HfNb3S6 (R-3)

HfNb3S6 was derived from HfNb3O6 (R-3; itself a constructed crystal) by replacing O by S.

How was it computed?
We optimised the atoms and lattice with plane-wave HSE06 in our DFT code, keeping the symmetry. For comparison we relaxed it with r2SCAN (our DFT code), the machine-learned potential MACE-MPA-0 and LAK (VASP).

Computing times, on virtual CPUs of a shared AMD EPYC server
Method | k-points | One run
HSE06 (our DFT code) | 3×3×3 | 44 s on 4 CPUs
r2SCAN (our DFT code) | 3×3×3 | 53 s on 1 CPU
LAK (VASP) | 3×3×3 | not given
mTASK (VASP) | 3×3×3 | not given
DD-r2SCANH (VASP) | 2×2×2 | not given
MACE-MPA-0 | n/a | under 1 s on 1 CPU
PBEsol+DMFT (w2dynamics) | 6×6×6 | not given
One run is the wall time to compute the 20-atom cell from scratch, at fixed geometry with those k-points, plus any analysis of its bands, orbitals and charges, which differs between methods. One run of DD-r2SCANH (VASP) leaves out the run for its permittivity. DMFT's k-points and times are for primitive cells, which can have fewer atoms, and one run covers its bands and all the iterations of its loop.

The formation energy's elemental references include the S8 molecule.

Where are the atoms?
Trigonal, R-3 (No. 148, hexagonal axes), with a = 9.269 Å, c = 17.054 Å
S 18f (0.4305, 0.1355, 0.0005), 18f (0.0607, 0.2476, 0.1643)
Nb 18f (0.0376, 0.2042, 0.4289)
Hf 6c (0, 0, 0.2451)

Hf has 6 S at 2.49 to 2.53 Å.

What is known of its stability?
At 0 K, PBEsol in our DFT code finds no imaginary vibration at the zone centre.

What does the calculation predict?
Property | Method and value
Band gap (eV) | HSE06 gives 1.12, r2SCAN gives 0.68, LAK gives 0.91
Formation energy (eV/atom) | HSE06 gives −1.285, r2SCAN gives −1.334, MACE-MPA-0 gives −1.065
Volume per atom (Å³) | HSE06 gives 21.15, r2SCAN gives 21.38, MACE-MPA-0 gives 21.52, LAK gives 22.46
Bulk modulus (GPa) | MACE-MPA-0 gives 48
Harmonic-mean electron mass (m_e) | r2SCAN gives 0.522
Shear modulus (GPa) | MACE-MPA-0 gives 29
Debye temperature from elasticity (K) | MACE-MPA-0 gives 287

In HSE06 the gap is direct. LDA in the program VASP disagrees on the band gap, giving 0.28 eV. PBEsol in our DFT code disagrees on the band gap, giving 0.31 eV. Dynamical mean-field theory (PBEsol+DMFT in w2dynamics; U = 3.1 eV and J = 0.48 eV on Nb d; a static U of 3 eV on S p) describes the paramagnet at 600 K. Such results depend on U and J, and a gap is typically 0.6 eV off. The paramagnet is an insulator, whose states are 80% Nb d just below the gap and 53% just above. It has a gap of about 0.4 eV and no large unscreened d moment.